Relaxed structures: P-3m1 Nd2O2Se(01-11) on P42/mnm SnO2(100)

2 cells of Nd2O2Se(01-11) on 4 of SnO2(100), with [11-2-3] along [01-2]; the film is strained by +1.2% and −3.6% in the plane and +0.9% along its normal. The learned potential PET-MAD placed the film on the substrate, for up to three pairs of terminations. DFT then relaxed up to 6 Å on each side of the interface, with the rest of the substrate held and the rest of the film rigid, and the same atoms of each slab alone.

The interface (24 Nd, 88 O, 12 Se and 32 Sn atoms), relaxed in r2SCAN+rVV10:
156
Lattice="6.4097 4.7519 0 -6.4097 4.7519 0 0 0 51.2" pbc="T T F"
O -0.001 1.725 6.672
O -3.206 6.477 6.672
O -0.001 6.477 6.672
O 3.204 6.477 6.672
Sn -1.603 2.321 7.706
Sn 1.601 2.321 7.706
Sn -1.604 7.073 7.706
Sn 1.601 7.073 7.706
O -3.205 3.425 8.565
O 0 3.425 8.565
O 3.205 3.425 8.565
O 0 8.177 8.565
O -4.809 5.725 9.223
O -1.604 5.725 9.223
O 1.601 5.725 9.223
O 4.806 5.725 9.223
Sn -0.001 0.005 10.108
Sn -3.206 4.757 10.108
Sn -0.001 4.757 10.108
Sn 3.203 4.757 10.108
O -4.809 3.822 11.015
O -1.604 3.822 11.015
O 1.601 3.822 11.015
O 4.806 3.822 11.015
O 0 1.451 11.567
O -3.205 6.203 11.567
O 0 6.203 11.567
O 3.205 6.203 11.567
Sn -1.602 2.376 12.48
Sn 1.602 2.376 12.48
Sn -1.602 7.128 12.48
Sn 1.602 7.128 12.48
O -3.205 3.299 13.403
O 0 3.3 13.403
O 3.205 3.299 13.403
O 0 8.052 13.403
O -4.807 5.676 13.932
O -1.602 5.676 13.932
O 1.602 5.675 13.932
O 4.807 5.676 13.932
Sn 0 0 14.856
Sn -3.205 4.752 14.856
Sn 0 4.752 14.856
Sn 3.205 4.752 14.856
O -4.807 3.828 15.779
O -1.602 3.828 15.779
O 1.602 3.828 15.779
O 4.807 3.828 15.779
O 0 1.452 16.308
O -3.205 6.204 16.308
O 0 6.204 16.308
O 3.205 6.204 16.308
Sn -1.602 2.376 17.232
Sn 1.602 2.376 17.232
Sn -1.602 7.128 17.232
Sn 1.602 7.128 17.232
O -3.205 3.299 18.155
O 0 3.3 18.155
O 3.205 3.299 18.155
O 0 8.052 18.155
O -4.807 5.676 18.684
O -1.602 5.676 18.684
O 1.602 5.675 18.684
O 4.807 5.676 18.684
Sn 0 0 19.608
Sn -3.205 4.752 19.608
Sn 0 4.752 19.608
Sn 3.205 4.752 19.608
O -4.807 3.835 20.537
O -1.609 3.832 20.503
O 1.613 3.815 20.521
O 4.806 3.806 20.515
O 3.161 6.229 21.048
O 0.019 1.448 21.051
O -3.196 6.169 21.094
O 0.02 6.173 21.113
Sn -1.631 2.391 21.93
Sn 1.627 2.365 21.987
Sn -1.598 7.098 21.999
Sn 1.61 7.175 22.026
O -0.007 3.33 22.768
O 3.247 3.339 22.884
O -3.199 3.357 22.948
O -0.03 8.095 22.875
O 4.784 5.671 23.288
O -4.8 5.795 23.573
O -1.581 5.792 23.608
O 1.588 5.808 23.581
Sn -0.025 0.021 24.286
Sn 0.04 4.595 24.294
Sn 3.194 4.77 24.365
Sn -3.219 4.734 24.58
O 1.673 3.677 25.109
O -4.992 3.835 25.302
O -1.506 3.85 25.297
O 4.82 4.78 25.591
O -3.295 5.426 26.513
O -0.085 2.861 27.282
Nd 2.103 2.562 27.534
Se 1.962 5.53 27.471
Nd -1.143 4.814 27.621
Nd -4.684 3.65 27.748
Se -1.22 7.737 27.775
Nd -1.431 1.218 27.911
O 0.895 0.798 28.639
O -2.544 3.302 28.628
O 2.434 2.867 29.886
O -0.771 5.18 29.946
Nd 1.448 4.829 30.686
Nd -1.735 7.204 30.684
Se 4.503 5.41 30.798
Se 1.282 7.763 30.811
Nd 1.134 1.215 30.949
Nd -2.115 3.59 30.98
O -3.075 5.595 31.748
O 0.141 3.208 31.754
O 1.797 5.17 33.026
O -1.408 7.546 33.026
Nd 4.048 4.786 33.811
Nd 0.844 7.162 33.811
Se 0.641 0.615 33.947
Se -2.564 2.99 33.947
Nd 0.442 3.567 34.084
Nd -2.762 5.943 34.084
O 2.692 3.182 34.872
O -0.513 5.558 34.872
O 4.337 5.14 36.156
O 1.132 7.516 36.156
Nd -3.027 2.38 36.94
Nd -6.231 4.756 36.94
Se -0.024 2.96 37.076
Se -3.229 5.336 37.076
Nd 2.982 3.537 37.213
Nd -0.223 5.913 37.213
O 2.026 5.528 38.001
O -1.179 7.904 38.001
O 0.466 0.358 39.285
O -2.738 2.734 39.285
Nd -0.489 2.383 40.086
Nd -3.694 4.759 40.086
Se 2.54 2.955 40.253
Se -0.665 5.331 40.253
Nd 2.355 5.888 40.428
Nd -0.849 8.264 40.428
O 4.597 5.515 41.24
O 1.393 7.891 41.24
O -0.153 2.758 42.404
O -3.357 5.134 42.404
Nd 2.066 2.382 43.207
Nd -1.139 4.758 43.207
Nd -1.446 1.148 43.629
Nd -4.651 3.524 43.629
Se 1.862 5.28 43.737
Se -1.343 7.656 43.737
O 0.811 0.797 44.214
O -2.394 3.172 44.214

The strained slab of P-3m1 Nd2O2Se(01-11) alone (24 Nd, 24 O and 12 Se atoms), relaxed in r2SCAN+rVV10:
60
Lattice="6.4097 4.7519 0 -6.4097 4.7519 0 0 0 30.72" pbc="T T F"
O -0.162 2.801 6.82
O -3.366 5.177 6.82
Se 1.983 5.434 7.335
Se -1.222 7.81 7.335
Nd 2.069 2.424 7.418
Nd -1.136 4.8 7.418
Nd -1.417 1.215 7.818
Nd -4.622 3.591 7.818
O 0.79 0.824 8.59
O -2.415 3.2 8.59
O 2.461 2.835 9.725
O -0.744 5.211 9.725
Nd 1.493 4.835 10.494
Nd -1.711 7.21 10.494
Se 4.525 5.396 10.708
Se 1.32 7.772 10.708
Nd 1.155 1.224 10.852
Nd -2.05 3.6 10.852
O 0.182 3.235 11.598
O -3.023 5.611 11.597
O 1.829 5.17 12.887
O -1.376 7.545 12.887
Nd 4.08 4.785 13.671
Nd 0.875 7.161 13.671
Se 0.672 0.614 13.807
Se -2.533 2.989 13.807
Nd 0.474 3.566 13.945
Nd -2.731 5.942 13.945
O 2.723 3.181 14.732
O -0.482 5.557 14.732
O 4.368 5.139 16.016
O 1.163 7.515 16.016
Nd -2.995 2.379 16.8
Nd -6.2 4.755 16.8
Se 0.007 2.959 16.936
Se -3.198 5.335 16.936
Nd 3.014 3.536 17.074
Nd -0.191 5.912 17.074
O 2.058 5.527 17.861
O -1.147 7.903 17.861
O -2.707 2.733 19.145
O -5.912 5.109 19.145
Nd -0.458 2.382 19.947
Nd -3.663 4.758 19.947
Se 2.571 2.954 20.114
Se -0.634 5.33 20.114
Nd 2.387 5.887 20.288
Nd -0.818 8.263 20.288
O 4.629 5.514 21.1
O 1.424 7.89 21.1
O -0.121 2.757 22.265
O -3.326 5.133 22.265
Nd 2.098 2.382 23.067
Nd -1.107 4.758 23.067
Nd -1.414 1.147 23.49
Nd -4.619 3.523 23.49
Se 1.894 5.28 23.597
Se -1.311 7.655 23.597
O 0.842 0.796 24.075
O -2.362 3.172 24.075
